Relaxed structures: amorphous SiO2/HfO2 with an oxide layer of 50% B and 50% Sn

Each slab has the added oxide between SiO2 below and HfO2 above. Learned potentials melted, quenched and relaxed it. DFT then relaxed only its middle, for up to 12 steps.

A slab (B4Hf24O110Si24Sn4), relaxed in r2SCAN:
166
Lattice="10.5 0 0 0 10.5 0 0 0 29" pbc="T T F"
O 6.755 5.609 5.309
O 3.919 6.022 5.299
O 9.316 6.219 5.316
O 10.026 8.776 5.315
O 8.464 3.611 5.483
O 1.366 6.71 5.482
O 8.96 0.891 5.698
Si 8.218 5.173 5.882
Si 10.4 7.28 5.883
O 2.693 2.35 5.996
O 5.055 3.831 6.05
Si 5.292 5.45 5.982
O 0.951 0.298 6.163
Si 9.948 10.167 6.166
Si 2.692 6.386 6.333
Si 8.991 2.382 6.402
O 4.995 1.237 6.69
Si 4.161 2.634 6.668
O 0.071 2.704 6.675
Si 1.38 1.749 6.761
O 3.12 7.67 7.227
O 5.401 6.365 7.349
O 5.299 9.043 7.302
O 2.547 5.173 7.426
O 8.339 5.241 7.501
O 10.437 7.407 7.514
O 9.418 9.768 7.664
Si 5.199 0.071 7.816
O 8.08 2.36 7.756
Si 4.609 7.704 7.885
O 3.86 3.095 8.19
O 1.715 1.569 8.325
O 6.625 0.3 8.524
Si 9.597 8.398 8.514
O 3.906 0.121 8.795
Si 3.162 4.442 8.754
O 8.208 7.57 8.783
Si 8.342 5.941 8.942
Si 7.467 1.569 9.011
Si 2.671 0.928 9.45
O 4.423 7.789 9.451
O 1.762 4.299 9.573
O 4.399 5.012 9.615
O 9.87 5.666 9.648
O 8.678 1.091 9.949
O 6.439 2.456 9.909
O 7.023 5.598 9.861
O 10.139 8.601 10.052
Si 0.896 5.478 10.279
O 1.889 10.311 10.31
O 2.08 6.679 10.39
O 3.085 2.117 10.455
Si 5.607 5.349 10.671
Si 3.572 7.348 10.758
B 2.069 9.457 11.351
Si 6.222 2.588 11.526
O 4.764 6.494 11.526
O 3.202 8.706 11.548
Si 8.812 1.069 11.555
O 6.014 4.188 11.734
Si 10.034 8.814 11.694
O 0.657 4.994 11.806
O 10.15 1.918 11.885
Si 3.315 2.32 12.043
O 8.961 10.011 11.999
O 7.509 1.835 12.195
O 4.886 1.933 12.169
O 1.015 9.283 12.205
O 3.017 3.876 12.499
O 9.791 7.491 12.617
O 2.11 1.42 12.685
Si 1.655 4.617 13.01
Si 0.626 1.866 13.162
O 0.832 3.401 13.819
O 1.857 5.92 13.952
O 10.384 1.137 14.341
Sn 0.089 7.142 14.449
O 4.306 9.779 14.495
O 3.803 1.623 14.598
B 3.423 0.284 14.78
O 9.864 5.307 14.928
O 7.473 5.244 15.001
B 8.649 4.637 15.136
O 9.824 8.817 15.206
O 2.19 10.447 15.242
O 4.656 6.643 15.547
O 8.868 3.341 15.611
O 2.406 3.973 15.878
Hf 5.206 8.743 15.901
Hf 0.338 10.461 15.883
O 6.106 3.08 15.986
Sn 0.358 3.58 16.037
Sn 4.135 2.807 16.118
O 1.309 7.054 16.113
Hf 2.953 5.916 16.183
O 6.586 10.197 16.263
Hf 6.353 5.536 16.595
O 6.772 7.553 16.605
O 8.977 0.372 16.768
Hf 7.33 1.669 16.789
O 0.766 1.866 16.994
Hf 8.219 8.934 17.103
O 4.496 4.619 17.289
O 3.943 1.362 17.353
O 4.076 8.626 17.448
O 9.347 7.371 17.455
O 0.032 4.796 17.605
O 0.807 9.359 17.617
O 7.477 5.101 18.116
Hf 0.609 7.05 18.14
O 2.53 5.983 18.194
O 8.525 2.501 18.338
O 6.39 1.273 18.515
B 1.668 9.547 18.64
O 7.876 9.529 18.924
O 2.32 0.188 19.04
Sn 1 1.763 19.019
Hf 9.162 4.609 19.093
Hf 4.407 1.328 19.218
O 2.625 2.929 19.196
Hf 3.735 4.641 19.329
O 1.971 8.346 19.272
Hf 3.997 8.236 19.375
Hf 8.284 0.842 19.52
O 10.235 0.292 19.604
O 10.258 6.242 19.776
O 4.781 6.454 19.779
O 10.373 3.137 19.909
O 5.057 3.174 19.851
O 4.906 9.947 19.872
O 3.695 1.29 21.488
O 8.945 1.296 21.486
O 3.699 4.791 21.489
O 8.949 4.797 21.488
O 3.701 8.296 21.491
O 8.952 8.289 21.489
O 0.97 1.29 21.682
O 6.22 1.292 21.685
O 0.974 4.791 21.684
O 6.224 4.792 21.683
O 0.979 8.29 21.683
O 6.226 8.289 21.684
Hf 5.106 3.042 21.972
Hf 10.356 3.041 21.97
Hf 5.11 6.541 21.973
Hf 10.358 6.542 21.973
Hf 5.107 10.04 21.974
Hf 10.359 10.039 21.969
Hf 2.441 1.289 23.071
Hf 7.691 1.291 23.07
Hf 2.442 4.788 23.073
Hf 7.693 4.791 23.072
Hf 2.445 8.29 23.074
Hf 7.695 8.29 23.073
O 3.733 3.04 23.441
O 8.983 3.043 23.439
O 3.736 6.538 23.442
O 8.987 6.541 23.444
O 3.736 10.042 23.446
O 8.985 10.043 23.437
O 1.292 3.038 23.499
O 6.543 3.043 23.5
O 1.295 6.541 23.502
O 6.546 6.54 23.502
O 1.294 10.039 23.498
O 6.545 10.039 23.499

A slab (B4Hf24O110Si24Sn4), relaxed in r2SCAN:
166
Lattice="10.5 0 0 0 10.5 0 0 0 29" pbc="T T F"
O 10.09 9.16 5.249
O 9.346 1.275 5.333
O 10.116 6.56 5.319
O 9.196 4.045 5.465
O 2.081 8.043 5.559
Si 0.441 7.893 5.83
O 7.469 5.895 5.999
Si 9.2 10.285 6.025
Si 9.087 5.543 6.11
O 4.703 9.292 6.149
O 7.614 9.796 6.121
O 5.853 1.203 6.315
Si 9.341 2.633 6.254
O 4.55 5.86 6.306
Si 3.198 8.731 6.631
Si 6.062 10.117 6.66
O 5.995 3.833 6.776
Si 6.083 5.442 6.772
O 8.076 2.392 7.234
O 0.166 2.857 7.156
O 2.293 9.936 7.225
Si 6.465 2.39 7.258
O 10.027 10.475 7.43
Si 3.392 6.002 7.507
O 0.282 7.858 7.472
O 1.754 5.787 7.573
O 9.614 5.577 7.687
O 3.493 7.612 7.784
Si 1.002 10.329 8.125
O 6.267 6.156 8.215
Si 0.398 6.431 8.282
O 6.15 9.936 8.277
O 3.85 4.76 8.477
O 1.461 1.271 8.706
Si 0.568 2.601 8.698
O 6.029 2.026 8.776
O 1.582 3.686 9.334
Si 6.475 0.576 9.401
O 9.673 2.667 9.46
O 0.869 9.515 9.555
Si 6.748 6.176 9.73
O 8.023 0.616 9.896
Si 3.003 4.229 9.88
O 0.221 6.519 9.861
O 8.12 7.003 9.936
O 7.027 4.631 10.183
O 2.913 0.166 10.51
Si 9.1 1.634 10.548
O 5.594 0.176 10.648
O 5.572 6.924 10.577
Si 1.302 10.462 10.821
O 3.717 3.116 10.878
Si 9.422 6.674 10.858
O 2.663 5.394 10.962
O 10.434 0.876 11.072
Si 4.231 10.393 11.422
Si 7.875 4.184 11.504
O 8.352 2.631 11.592
O 9.138 5.225 11.599
O 9.595 7.86 11.905
Si 5.176 7.489 12.036
O 4.398 8.887 11.996
O 1.862 7.461 12.261
Si 3.412 2.455 12.357
Si 2.59 6.074 12.441
O 1.492 10 12.392
O 4.182 1.034 12.555
O 1.824 2.239 12.621
O 6.841 4.387 12.723
O 4.224 6.324 12.777
O 6.428 7.373 13.061
Sn 0.446 8.436 13.216
O 4.047 3.297 13.653
O 1.858 5.297 13.674
O 9.949 10.102 13.902
Sn 1.172 0.879 14.002
Hf 6.187 5.66 13.996
O 10.168 7.1 14.621
O 1.701 8.988 14.848
O 8.043 6.236 15.027
B 8.878 7.415 15.008
O 2.813 1.319 15.076
Si 3.549 2.749 15.114
O 10.358 1.593 15.307
O 7.21 1.14 15.431
O 7.385 4.124 15.39
B 8.476 4.942 15.45
O 4.78 5.664 15.384
O 8.41 8.589 15.405
Sn 1.127 5.462 15.502
Hf 8.945 0.208 15.616
O 2.48 3.839 15.801
O 9.761 4.615 15.797
B 1.272 8.496 16.02
O 4.678 2.71 16.338
O 1.478 7.206 16.534
Hf 6.83 2.569 16.681
B 4.824 5.914 16.68
O 0.461 9.356 16.826
O 8.739 1.802 17.342
O 5.404 6.989 17.291
O 1.16 4.832 17.636
O 4.302 5.036 17.621
O 5.022 9.747 17.685
O 8.248 9.847 17.688
O 1.229 2.228 17.848
O 8.273 7.203 17.802
Hf 2.919 3.468 17.853
O 8.091 4.213 17.886
Hf 9.984 3.363 18.027
Hf 6.546 8.552 18.027
Sn 9.767 8.516 18.152
O 6.416 1.727 18.573
O 3.374 1.896 18.986
Hf 4.763 0.456 19.176
Hf 8.231 0.852 19.169
Hf 8.088 5.71 19.234
Hf 1.339 0.835 19.319
Hf 1.436 6.069 19.293
Hf 4.782 6.131 19.33
O 3.053 7.132 19.315
O 10.289 7.174 19.431
O 9.911 1.986 19.576
O 6.426 7.298 19.587
O 10.123 9.974 19.551
O 2.887 4.516 19.684
O 9.942 4.649 19.671
O 6.613 9.92 19.731
O 2.875 10.047 19.71
O 6.371 4.74 19.758
O 1.228 0.564 21.362
O 4.74 0.559 21.366
O 8.24 0.563 21.363
O 1.223 5.812 21.359
O 4.739 5.809 21.361
O 8.227 5.814 21.362
O 1.234 8.538 21.548
O 1.228 3.288 21.552
O 4.731 3.283 21.55
O 8.229 3.287 21.554
O 4.736 8.535 21.554
O 8.235 8.537 21.559
Hf 2.98 4.402 21.84
Hf 6.48 4.405 21.845
Hf 9.978 4.406 21.843
Hf 2.985 9.654 21.845
Hf 6.487 9.654 21.848
Hf 9.984 9.658 21.846
Hf 1.229 1.821 22.944
Hf 4.732 1.821 22.945
Hf 8.232 1.821 22.945
Hf 1.231 7.072 22.939
Hf 4.734 7.068 22.942
Hf 8.233 7.069 22.946
O 2.982 0.529 23.312
O 6.488 0.53 23.317
O 9.985 0.53 23.319
O 2.981 5.779 23.304
O 6.482 5.779 23.318
O 9.978 5.78 23.314
O 2.981 2.97 23.37
O 6.478 2.972 23.374
O 9.979 2.972 23.372
O 2.982 8.219 23.37
O 6.482 8.22 23.376
O 9.987 8.221 23.372

A slab (B4Hf24O110Si24Sn4), relaxed in r2SCAN:
166
Lattice="10.5 0 0 0 10.5 0 0 0 29" pbc="T T F"
O 8.869 8.301 5.255
O 10.175 5.834 5.376
O 0.759 0.532 5.512
O 6.502 7.397 5.502
O 6.655 10.052 5.505
O 6.299 2.237 5.641
O 0.396 3.266 5.558
O 8.28 4 5.656
O 0.887 8.255 5.816
Si 10.03 7.358 5.942
Si 7.415 8.677 5.899
Si 9.808 4.388 6.05
O 5.803 4.938 6.054
Si 6.811 3.659 6.248
Si 0.844 1.93 6.362
Si 6.358 0.833 6.486
Si 0.954 9.727 6.498
Si 6.037 6.415 6.697
O 2.39 1.992 6.926
O 4.859 0.7 7.202
O 2.43 9.941 7.166
O 4.779 7.23 7.339
O 7.738 0.859 7.384
O 9.678 7.114 7.506
O 7.6 8.695 7.541
O 10.159 9.803 7.52
Si 3.263 0.778 7.636
O 10.222 1.77 7.562
O 9.866 4.404 7.665
O 6.827 3.411 7.844
O 7.197 6.24 7.856
Si 9.21 0.554 8.031
Si 8.287 7.394 8.274
O 2.878 5.903 8.406
O 4.265 3.652 8.663
Si 3.914 7.117 8.682
Si 5.789 3.164 9.062
O 1.615 3.826 9.07
Si 0.023 4.115 9.086
O 3.055 0.997 9.245
Si 3.035 4.547 9.262
O 3.308 8.457 9.299
O 5.87 1.597 9.482
O 8.938 0.366 9.611
O 4.993 6.571 9.805
O 9.963 2.85 9.946
O 8.523 7.583 9.853
O 10.122 5.359 10.07
O 6.263 4.002 10.343
O 0.683 8.295 10.32
O 5.101 9.686 10.692
Si 5.609 0.727 10.832
O 3.294 4.97 10.844
Si 9.748 8.161 10.8
Si 3.644 8.909 10.828
Si 2.85 1.046 10.861
Si 8.617 0.295 11.199
Si 4.356 6.168 11.242
O 1.621 1.979 11.368
Si 0.074 2.487 11.409
O 2.628 10.029 11.4
O 4.304 1.514 11.501
O 7.068 0.655 11.551
Si 9.631 5.172 11.592
O 8.983 9.3 11.695
Si 6.568 4.449 11.843
O 8.063 5.032 11.839
O 3.723 7.574 11.786
O 9.579 1.358 11.993
O 10.463 3.919 12.235
O 9.85 6.785 12.165
O 5.479 5.594 12.261
O 6.478 3.201 12.842
B 9.678 6.916 13.555
O 9.657 8.142 14.242
O 9.456 5.812 14.273
O 5.72 0.56 14.418
Sn 6.34 2.467 14.601
O 1.372 7.609 14.723
B 0.368 8.502 14.923
B 4.562 0.651 15.102
O 4.235 2.104 15.164
O 7.037 6.994 15.227
O 3.758 5.114 15.517
O 3.849 10.248 15.743
O 6.238 4.215 15.761
O 7.709 2.057 15.919
O 1.292 4.344 15.887
O 0.312 9.462 15.85
Sn 2.981 3.361 15.982
Sn 8.844 6.716 15.987
Hf 2.097 6.397 16.104
O 3.921 7.473 16.111
Hf 5.524 6.228 16.15
Sn 7.648 3.638 17.139
O 0.022 6.14 17.055
Hf 3.877 9.086 17.376
O 8.016 5.602 17.477
O 1.967 8.014 17.505
O 8.884 8.154 17.476
O 5.908 7.976 17.594
O 2.215 2.71 17.694
O 9.508 3.171 17.698
O 5.61 0.045 17.924
O 9.116 0.205 17.936
Hf 0.354 9.464 17.867
Hf 0.699 4.223 18.027
O 5.345 5.344 18.04
O 2.372 5.509 18.037
O 2.191 10.404 17.971
Hf 7.395 9.513 18.179
O 7.311 2.674 18.866
O 4.593 3.204 18.879
B 4.612 4.548 18.928
Hf 9.057 6.741 19.227
Hf 2.087 1.4 19.312
Hf 9.245 1.728 19.285
Hf 2.042 6.994 19.332
O 3.883 7.97 19.285
Hf 5.657 1.49 19.364
Hf 5.752 6.933 19.411
O 0.25 8.063 19.385
O 0.534 2.792 19.561
O 7.468 8.158 19.634
O 0.38 0.298 19.746
O 0.28 5.514 19.716
O 7.394 0.351 19.831
O 3.884 0.607 19.884
O 4.086 5.369 19.907
O 7.395 5.65 19.904
O 2.144 1.503 21.473
O 5.648 1.498 21.472
O 9.152 1.502 21.476
O 5.65 6.749 21.481
O 2.148 6.754 21.485
O 9.155 6.751 21.48
O 2.151 4.226 21.68
O 5.647 4.222 21.67
O 9.153 4.225 21.675
O 2.152 9.473 21.672
O 5.653 9.471 21.666
O 9.156 9.474 21.67
Hf 0.403 0.093 21.958
Hf 3.902 0.089 21.952
Hf 7.404 0.089 21.956
Hf 0.402 5.343 21.969
Hf 3.9 5.34 21.968
Hf 7.4 5.339 21.961
Hf 2.149 2.751 23.062
Hf 5.648 2.751 23.058
Hf 9.15 2.753 23.062
Hf 2.152 8.007 23.067
Hf 5.653 8.005 23.062
Hf 9.155 8.005 23.063
O 0.4 1.46 23.433
O 3.898 1.458 23.423
O 7.399 1.458 23.428
O 0.401 6.713 23.442
O 3.902 6.712 23.439
O 7.405 6.709 23.433
O 0.399 3.902 23.495
O 3.902 3.899 23.495
O 7.397 3.9 23.485
O 0.403 9.156 23.49
O 3.905 9.154 23.486
O 7.403 9.152 23.484

A slab (B4Hf24O110Si24Sn4), relaxed in r2SCAN:
166
Lattice="10.5 0 0 0 10.5 0 0 0 29" pbc="T T F"
O 4.819 0.511 5.254
O 2.461 5.691 5.417
O 5.513 8.206 5.406
O 1.726 8.403 5.521
O 7.354 10.024 5.521
O 10.147 10.12 5.494
O 2.208 0.648 5.582
O 3.628 3.132 5.608
O 5.112 5.533 5.594
O 7.657 6.452 5.559
O 10.402 6.494 5.788
Si 5.764 9.775 5.849
Si 3.611 1.467 5.93
Si 3.704 4.766 6.02
Si 6.106 6.777 5.997
Si 1.202 9.896 6
Si 1.471 6.856 6.055
Si 8.765 9.824 6.338
Si 8.962 6.721 6.529
O 8.879 8.307 6.934
O 8.666 0.412 7.528
O 3.866 1.414 7.531
O 5.441 9.821 7.456
O 3.632 4.993 7.641
O 6.324 6.992 7.603
O 1.096 9.805 7.605
O 8.414 3.063 7.676
O 1.766 6.825 7.664
O 8.94 5.704 7.809
Si 5.03 0.634 8.348
Si 7.987 1.631 8.325
O 6.371 1.542 8.398
Si 3.048 6.274 8.486
Si 8.961 4.293 8.606
O 4.09 7.516 8.684
O 0.04 3.918 8.966
Si 5.699 7.354 9.008
Si 0.554 9.919 9.171
O 0.612 1.066 9.472
O 6.748 8.48 9.536
O 9.542 9.273 9.498
O 7.892 4.387 9.81
O 4.509 0.57 9.883
O 8.528 1.566 9.867
Si 0.702 2.694 9.897
O 5.779 6.017 9.931
O 2.296 3.003 10.016
O 2.443 6.258 10.007
O 1.516 8.906 10.047
Si 8.174 8.802 10.295
Si 6.575 4.799 10.607
Si 2.277 7.689 10.828
Sn 3.526 1.852 11.027
O 5.519 3.676 11.139
O 8.465 7.478 11.205
O 10.401 3.112 11.273
O 3.761 8.218 11.277
O 7.74 10.011 11.261
Si 8.525 0.914 11.384
O 2.345 0.635 11.898
O 9.935 0.648 12.118
O 7.156 5.336 12.068
O 1.49 7.212 12.191
O 7.575 1.867 12.294
Si 7.561 6.909 12.429
O 6.096 7.576 12.428
B 10.256 3.07 12.608
Si 4.592 8.112 12.668
O 3.619 3.107 12.824
B 7.849 2.842 13.202
Sn 5.333 4.262 13.175
O 9.118 3.36 13.296
Hf 1.018 0.469 13.415
O 0.848 2.7 13.398
O 4.774 9.511 13.419
Si 2.135 6.558 13.533
O 3.746 6.932 13.501
O 1.957 4.929 13.652
O 8.402 6.898 13.784
Si 2.347 3.212 13.959
O 6.835 3.299 14.006
O 2.082 9.333 14.101
O 2.571 1.567 14.489
O 1.344 6.954 14.934
O 10.317 10.258 14.901
Sn 3.816 9.889 15.079
O 2.563 3.649 15.556
O 6.254 7.712 15.55
Sn 8.017 6.859 15.703
Hf 0.877 8.973 15.84
O 4.796 0.76 16.073
Hf 1.272 5.189 16.09
O 4.542 5.629 16.099
O 10.013 4.564 16.245
O 3.748 8.22 16.161
Si 4.951 7.181 16.363
O 2.232 10.478 16.361
O 7.296 5.243 16.534
O 9.618 7.697 16.509
Hf 3.037 1.845 16.63
O 4.676 2.823 17.494
O 7.539 2.014 17.782
O 1.743 2.728 17.834
Hf 8.512 4.221 17.84
Hf 5.321 4.679 17.845
O 1.549 6.109 17.797
O 0.993 8.996 17.912
O 6.472 9.725 17.873
O 5.367 7.034 17.977
Hf 5.626 0.953 18.118
B 8.597 1.589 18.538
O 3.608 0.372 18.586
Hf 10.202 7.393 18.57
O 9.567 2.617 18.748
O 9.475 5.578 18.745
O 6.862 4.364 18.975
O 8.823 0.406 19.088
B 4.997 7.677 19.17
O 4.018 5.009 19.252
O 3.646 7.884 19.408
Hf 2.282 9.596 19.392
Hf 0.916 2.554 19.519
O 8.791 8.145 19.535
Hf 2.426 6.001 19.647
Hf 7.438 9.539 19.594
O 1.133 0.654 20.059
O 6.143 0.7 20.052
O 1.174 4.423 20.112
O 1.126 7.698 20.066
O 5.97 7.975 20.05
O 2.271 2.547 21.715
O 7.523 2.548 21.733
O 2.266 6.046 21.715
O 7.518 6.051 21.732
O 2.272 9.56 21.716
O 7.527 9.557 21.733
O 4.997 2.55 21.925
O 10.241 2.548 21.919
O 10.238 6.047 21.916
O 4.993 6.052 21.919
O 10.244 9.549 21.921
O 4.998 9.553 21.924
Hf 0.858 0.8 22.201
Hf 6.113 0.801 22.218
Hf 0.854 4.298 22.199
Hf 6.108 4.3 22.215
Hf 0.853 7.798 22.198
Hf 6.108 7.801 22.216
Hf 3.518 2.549 23.306
Hf 8.775 2.545 23.316
Hf 3.517 6.049 23.303
Hf 8.772 6.046 23.315
Hf 8.777 9.548 23.316
Hf 3.521 9.553 23.304
O 2.227 0.804 23.677
O 4.667 0.8 23.738
O 7.481 0.8 23.695
O 9.924 0.797 23.736
O 2.224 4.301 23.672
O 4.663 4.302 23.733
O 7.477 4.299 23.689
O 9.92 4.297 23.734
O 2.224 7.802 23.667
O 4.663 7.8 23.735
O 7.478 7.8 23.689
O 9.92 7.794 23.731

A slab (B4Hf24O110Si24Sn4), relaxed in r2SCAN:
166
Lattice="10.5 0 0 0 10.5 0 0 0 29" pbc="T T F"
O 3.032 5.545 5.247
O 3.666 2.724 5.324
O 1.016 7.548 5.282
O 8.821 7.913 5.549
O 10.329 9.98 5.473
O 4.324 0.111 5.709
O 6.169 8.656 5.672
O 1.853 0.997 5.855
O 6.963 6.157 5.912
Si 2.386 6.914 5.929
O 3.54 8.05 5.91
O 9.912 2.078 5.969
Si 3.625 4.202 6.014
Si 10.304 8.427 5.951
Si 3.38 1.358 6.176
Si 7.364 7.682 6.216
Si 0.332 0.782 6.291
Si 4.714 9.126 6.253
O 7.902 3.769 6.401
O 5.187 4.408 6.381
O 10.488 4.592 6.692
Si 9.413 3.357 6.836
Si 6.7 4.818 6.758
O 2.556 3.998 7.237
O 1.871 6.428 7.413
Si 1.29 4.928 7.649
O 10.494 8.426 7.581
O 3.558 1.579 7.783
O 7.48 7.823 7.815
O 0.295 0.471 7.894
O 4.841 9.188 7.855
O 9.469 2.91 8.397
O 6.757 5.049 8.37
Si 10.331 9.633 8.67
O 4.723 3.605 8.997
O 8.743 9.814 9.042
Si 4.013 2.145 9.177
O 0.894 4.534 9.153
Si 7.688 8.568 9.242
Si 4.759 9.697 9.384
O 5.118 0.925 9.5
Si 6.184 4.149 9.596
Si 10.223 3.54 9.718
O 7.166 2.848 9.817
O 6.417 9.476 9.806
O 0.711 9.329 9.931
O 2.778 1.988 10.149
O 3.627 9.308 10.312
Sn 6.883 1.041 10.517
O 8.143 7.674 10.478
O 0.314 2.336 10.622
O 9.374 4.452 10.749
O 5.903 5.044 10.9
Si 1.692 1.835 11.344
O 3.293 6.018 11.3
Si 0.814 9.359 11.544
O 4.965 2.674 11.759
O 1.334 0.36 11.936
Sn 4.298 4.509 11.954
O 0.869 5.708 11.986
O 1.81 8.213 12.024
Si 8.582 7.867 12.078
O 9.819 8.952 12.069
Si 9.887 5.112 12.157
Si 2.132 6.675 12.24
O 6.423 0.673 12.357
O 2.311 2.835 12.469
O 8.942 6.352 12.51
O 7.392 8.434 13.003
Si 5.609 1.907 13.078
O 9.939 3.944 13.271
O 6.691 2.984 13.637
O 2.637 6.586 13.777
O 4.412 1.483 14.041
O 3.769 4.485 13.959
B 10.157 3.042 14.267
Sn 2.788 2.562 14.469
B 2.997 5.539 14.535
O 0.784 2.423 14.65
Si 7.694 8.824 14.608
O 8.19 10.367 14.638
O 7.815 5.007 14.937
O 8.944 7.822 14.933
O 9.016 2.601 14.991
Si 7.528 3.433 14.958
O 0.442 10.004 15.614
O 6.543 8.608 15.718
O 2.564 5.368 15.788
O 0.238 5.694 15.852
O 2.57 8.872 16.008
Hf 9.375 0.549 16.079
Sn 8.855 6.245 16.096
O 6.786 2.898 16.247
O 3.099 2.61 16.348
B 1.444 6.008 16.389
B 1.488 9.578 16.372
O 1.699 6.795 17.466
O 8.203 10.231 17.532
O 10.406 1.521 17.559
O 8.09 7.292 17.584
O 8.549 4.799 17.734
O 4.884 7.425 17.716
Hf 6.532 8.688 17.747
O 4.871 4.789 17.846
O 1.486 9.841 17.767
O 4.768 9.927 17.852
Hf 3.187 8.53 17.956
Hf 3.284 3.448 18.133
Hf 6.584 3.639 18.088
O 1.308 4.209 18.139
Hf 9.971 3.307 18.485
O 5.176 2.362 18.643
O 8.027 2.423 18.793
O 2.817 1.802 19.183
Hf 1.185 0.586 19.369
Hf 4.647 0.623 19.422
Hf 8.497 0.588 19.419
Hf 1.352 5.959 19.396
Hf 4.888 6.173 19.386
Hf 8.384 6.259 19.416
O 10.189 7.081 19.437
O 3.053 7.19 19.547
O 6.624 7.404 19.556
O 6.618 10.232 19.748
O 6.662 4.805 19.817
O 3.028 9.863 19.846
O 3.191 4.676 19.87
O 10.069 9.903 19.89
O 10.26 1.983 19.954
O 10.014 4.696 19.953
O 1.348 0.607 21.536
O 4.855 0.609 21.531
O 8.358 0.603 21.54
O 1.345 5.854 21.536
O 4.854 5.854 21.532
O 8.35 5.853 21.536
O 1.349 3.33 21.725
O 4.852 3.333 21.725
O 8.349 3.325 21.725
O 1.353 8.582 21.727
O 4.857 8.584 21.716
O 8.359 8.579 21.727
Hf 3.099 4.45 22.018
Hf 10.098 4.449 22.018
Hf 6.603 4.45 22.019
Hf 3.106 9.701 22.014
Hf 6.609 9.702 22.014
Hf 10.106 9.702 22.025
Hf 1.351 1.865 23.117
Hf 4.853 1.867 23.114
Hf 8.351 1.865 23.12
Hf 1.35 7.116 23.116
Hf 4.853 7.119 23.109
Hf 8.352 7.114 23.118
O 3.107 0.577 23.482
O 6.603 0.578 23.483
O 10.106 0.576 23.497
O 3.1 3.018 23.545
O 6.601 3.019 23.549
O 10.099 3.017 23.545
O 3.1 5.829 23.482
O 6.603 5.828 23.488
O 10.1 5.825 23.488
O 3.106 8.268 23.539
O 6.601 8.269 23.54
O 10.103 8.267 23.552
